Relaxed structures: P63/mmc Ti(10-10) on Cmcm HfTe5(010)

12 cells of Ti(10-10) on 3 of HfTe5(010), with [1-210] along [100]; the film is strained by +2.2% and −1.5% in the plane and −0.7% along its normal. The learned potential PET-MAD placed the film on the substrate, for up to three pairs of terminations. DFT then relaxed up to 6 Å on each side of the interface, with the rest of the substrate held and the rest of the film rigid, and the same atoms of each slab alone.

The interface (Hf12Te60Ti120), relaxed in r2SCAN+rVV10:
192
Lattice="11.9834 0 0 0 13.7101 0 0 0 38.4" pbc="T T F"
Te 1.99 4.798 6.844
Te 5.984 4.798 6.844
Te 9.979 4.798 6.844
Te 1.994 2.042 6.854
Te 5.989 2.042 6.854
Te 9.983 2.042 6.854
Te 0 10.295 8.181
Te 3.994 10.295 8.181
Te 7.989 10.295 8.181
Hf 3.989 3.43 8.534
Hf 7.983 3.43 8.534
Hf 11.978 3.43 8.534
Te 1.991 7.726 8.878
Te 5.986 7.726 8.878
Te 9.98 7.726 8.878
Te 1.989 12.84 8.879
Te 5.984 12.84 8.879
Te 9.978 12.84 8.879
Te 3.992 0.887 10.076
Te 7.986 0.887 10.076
Te 11.981 0.887 10.076
Te 3.987 5.972 10.075
Te 7.981 5.972 10.075
Te 11.976 5.972 10.075
Hf 1.999 10.283 10.387
Hf 5.994 10.283 10.387
Hf 9.988 10.283 10.387
Te 1.993 3.442 10.726
Te 5.987 3.442 10.726
Te 9.982 3.442 10.726
Te 0 8.903 12.07
Te 3.994 8.903 12.07
Te 7.989 8.903 12.07
Te 0 11.662 12.07
Te 3.994 11.662 12.07
Te 7.989 11.662 12.07
Te 0 2.048 14.176
Te 3.994 2.048 14.176
Te 7.989 2.048 14.176
Te 0 4.807 14.176
Te 3.994 4.807 14.176
Te 7.989 4.807 14.176
Te 5.581 9.795 15.446
Te 9.952 10.402 15.499
Te 1.699 10.334 15.582
Hf 2.027 3.313 15.731
Hf 6.006 3.36 15.695
Hf 9.978 3.415 15.741
Te 7.785 12.779 15.935
Te 7.52 7.727 15.976
Te 11.75 8.005 16.014
Te 3.849 12.28 15.995
Te 3.018 7.444 16.318
Te 11.833 12.81 16.336
Te 5.991 0.962 17.097
Te 2.063 0.925 17.292
Hf 7.731 10.279 17.268
Te 10.222 1.233 17.512
Hf 3.717 9.902 17.636
Hf 11.727 10.258 17.874
Te 6.144 4.98 17.983
Te 9.905 5.017 18.008
Te 2.468 5.076 17.977
Te 9.197 8.42 18.9
Te 5.923 11.678 19.217
Te 2.063 11.647 19.366
Te 9.754 11.927 19.4
Te 0.865 7.903 19.514
Te 5.008 7.962 19.468
Te 4.18 2.201 19.612
Te 7.902 2.295 19.633
Te 0.511 2.925 19.637
Ti 4.404 5.053 20.247
Ti 1.795 0.609 20.277
Ti 7.661 4.961 20.345
Ti 10.32 0.882 20.426
Ti 1.472 5.367 20.599
Ti 7.658 9.936 20.649
Ti 10.519 4.732 20.675
Ti 4.218 10.185 20.942
Ti 7.402 13.682 20.88
Ti 10.652 9.612 20.97
Ti 4.609 0.036 21.222
Ti 11.9 12.173 21.326
Ti 9.007 7.397 21.445
Ti 1.487 9.785 21.358
Ti 3.157 7.53 21.617
Ti 5.96 2.624 21.739
Ti 2.683 2.915 21.756
Ti 6.327 7.581 21.844
Ti 11.766 7.376 21.99
Ti 2.595 12.178 22.033
Ti 11.749 2.667 22.145
Ti 8.994 2.825 22.057
Ti 6.129 11.712 22.091
Ti 9.184 11.905 22.061
Ti 6.009 5.098 22.768
Ti 2.981 5.167 23.028
Ti 8.994 5.236 23.094
Ti 9.072 0.562 23.316
Ti 11.922 5.075 23.285
Ti 8.824 9.521 23.317
Ti 0.005 0.418 23.407
Ti 11.887 9.844 23.449
Ti 6.112 0.532 23.466
Ti 2.871 0.674 23.451
Ti 3.165 9.679 23.495
Ti 5.975 9.604 23.639
Ti 1.531 7.427 24.113
Ti 4.502 2.897 24.195
Ti 4.535 7.253 24.221
Ti 4.454 12.068 24.212
Ti 1.46 2.92 24.344
Ti 7.434 2.944 24.276
Ti 7.403 7.275 24.318
Ti 10.513 7.419 24.339
Ti 10.415 2.896 24.436
Ti 1.541 11.95 24.366
Ti 7.551 11.97 24.384
Ti 10.393 11.969 24.384
Ti 1.506 0.546 26.01
Ti 4.502 0.546 26.01
Ti 7.498 0.546 26.01
Ti 10.494 0.546 26.01
Ti 1.506 5.116 26.01
Ti 4.502 5.116 26.01
Ti 7.498 5.116 26.01
Ti 10.494 5.116 26.01
Ti 1.506 9.686 26.01
Ti 4.502 9.686 26.01
Ti 7.498 9.686 26.01
Ti 10.494 9.686 26.01
Ti 0.009 2.831 26.795
Ti 3.005 2.831 26.795
Ti 6.001 2.831 26.795
Ti 8.997 2.831 26.795
Ti 0.009 7.401 26.795
Ti 3.005 7.401 26.795
Ti 6.001 7.401 26.795
Ti 8.997 7.401 26.795
Ti 0.009 11.971 26.795
Ti 3.005 11.971 26.795
Ti 6.001 11.971 26.795
Ti 8.997 11.971 26.795
Ti 2.991 0.55 28.523
Ti 5.987 0.55 28.523
Ti 8.983 0.55 28.523
Ti 11.979 0.55 28.523
Ti 2.991 5.12 28.523
Ti 5.987 5.12 28.523
Ti 8.983 5.12 28.523
Ti 11.979 5.12 28.523
Ti 2.991 9.69 28.523
Ti 5.987 9.69 28.523
Ti 8.983 9.69 28.523
Ti 11.979 9.69 28.523
Ti 1.496 2.835 29.276
Ti 4.492 2.835 29.276
Ti 7.487 2.835 29.276
Ti 10.483 2.835 29.276
Ti 1.496 7.405 29.276
Ti 4.492 7.405 29.276
Ti 7.487 7.405 29.276
Ti 10.483 7.405 29.276
Ti 1.496 11.975 29.276
Ti 4.492 11.975 29.276
Ti 7.487 11.975 29.276
Ti 10.483 11.975 29.276
Ti 1.485 0.546 30.906
Ti 4.481 0.546 30.906
Ti 7.476 0.546 30.906
Ti 10.472 0.546 30.906
Ti 1.485 5.117 30.906
Ti 4.481 5.117 30.906
Ti 7.476 5.117 30.906
Ti 10.472 5.117 30.906
Ti 1.485 9.687 30.906
Ti 4.481 9.687 30.906
Ti 7.476 9.687 30.906
Ti 10.472 9.687 30.906
Ti 2.984 2.834 31.663
Ti 5.979 2.834 31.663
Ti 8.975 2.834 31.663
Ti 11.971 2.834 31.663
Ti 2.984 7.404 31.663
Ti 5.979 7.404 31.663
Ti 8.975 7.404 31.663
Ti 11.971 7.404 31.663
Ti 2.984 11.974 31.663
Ti 5.979 11.974 31.663
Ti 8.975 11.974 31.663
Ti 11.971 11.974 31.663

The strained slab of P63/mmc Ti(10-10) alone (Ti120), relaxed in r2SCAN+rVV10:
120
Lattice="11.9834 0 0 0 13.7101 0 0 0 24" pbc="T T F"
Ti 1.57 0.538 6.654
Ti 4.566 0.538 6.654
Ti 7.562 0.538 6.654
Ti 10.558 0.538 6.654
Ti 1.57 5.108 6.654
Ti 4.566 5.108 6.654
Ti 7.562 5.108 6.654
Ti 10.558 5.108 6.654
Ti 1.57 9.678 6.654
Ti 4.566 9.678 6.654
Ti 7.562 9.678 6.654
Ti 10.558 9.678 6.654
Ti 0.072 2.823 7.43
Ti 3.067 2.823 7.43
Ti 6.063 2.823 7.43
Ti 9.059 2.823 7.43
Ti 0.072 7.393 7.43
Ti 3.067 7.393 7.43
Ti 6.063 7.393 7.43
Ti 9.059 7.393 7.43
Ti 0.072 11.963 7.43
Ti 3.067 11.963 7.43
Ti 6.063 11.963 7.43
Ti 9.059 11.963 7.43
Ti 0.073 0.538 9.089
Ti 3.068 0.538 9.089
Ti 6.064 0.538 9.089
Ti 9.06 0.538 9.089
Ti 0.073 5.108 9.089
Ti 3.068 5.108 9.089
Ti 6.064 5.108 9.089
Ti 9.06 5.108 9.089
Ti 0.073 9.678 9.089
Ti 3.068 9.678 9.089
Ti 6.064 9.678 9.089
Ti 9.06 9.678 9.089
Ti 1.57 2.823 9.872
Ti 4.566 2.823 9.872
Ti 7.562 2.823 9.872
Ti 10.558 2.823 9.872
Ti 1.57 7.393 9.872
Ti 4.566 7.393 9.872
Ti 7.562 7.393 9.872
Ti 10.558 7.393 9.872
Ti 1.57 11.963 9.872
Ti 4.566 11.963 9.872
Ti 7.562 11.963 9.872
Ti 10.558 11.963 9.872
Ti 1.573 0.538 11.605
Ti 4.569 0.538 11.605
Ti 7.564 0.538 11.605
Ti 10.56 0.538 11.605
Ti 1.573 5.108 11.605
Ti 4.569 5.108 11.605
Ti 7.564 5.108 11.605
Ti 10.56 5.108 11.605
Ti 1.573 9.678 11.605
Ti 4.569 9.678 11.605
Ti 7.564 9.678 11.605
Ti 10.56 9.678 11.605
Ti 0.076 2.822 12.389
Ti 3.072 2.822 12.389
Ti 6.068 2.822 12.389
Ti 9.063 2.822 12.389
Ti 0.076 7.392 12.389
Ti 3.072 7.392 12.389
Ti 6.068 7.392 12.389
Ti 9.063 7.392 12.389
Ti 0.076 11.962 12.389
Ti 3.072 11.962 12.389
Ti 6.068 11.962 12.389
Ti 9.063 11.962 12.389
Ti 0.062 0.541 14.118
Ti 3.058 0.541 14.118
Ti 6.053 0.541 14.118
Ti 9.049 0.541 14.118
Ti 0.062 5.111 14.118
Ti 3.058 5.111 14.118
Ti 6.053 5.111 14.118
Ti 9.049 5.111 14.118
Ti 0.062 9.681 14.118
Ti 3.058 9.681 14.118
Ti 6.053 9.681 14.118
Ti 9.049 9.681 14.118
Ti 1.562 2.826 14.871
Ti 4.558 2.826 14.871
Ti 7.554 2.826 14.871
Ti 10.55 2.826 14.871
Ti 1.562 7.396 14.871
Ti 4.558 7.396 14.871
Ti 7.554 7.396 14.871
Ti 10.55 7.396 14.871
Ti 1.562 11.966 14.871
Ti 4.558 11.966 14.871
Ti 7.554 11.966 14.871
Ti 10.55 11.966 14.871
Ti 1.551 0.538 16.501
Ti 4.547 0.538 16.501
Ti 7.543 0.538 16.501
Ti 10.539 0.538 16.501
Ti 1.551 5.108 16.501
Ti 4.547 5.108 16.501
Ti 7.543 5.108 16.501
Ti 10.539 5.108 16.501
Ti 1.551 9.678 16.501
Ti 4.547 9.678 16.501
Ti 7.543 9.678 16.501
Ti 10.539 9.678 16.501
Ti 0.054 2.825 17.258
Ti 3.05 2.825 17.258
Ti 6.046 2.825 17.258
Ti 9.042 2.825 17.258
Ti 0.054 7.395 17.258
Ti 3.05 7.395 17.258
Ti 6.046 7.395 17.258
Ti 9.042 7.395 17.258
Ti 0.054 11.965 17.258
Ti 3.05 11.965 17.258
Ti 6.046 11.965 17.258
Ti 9.042 11.965 17.258
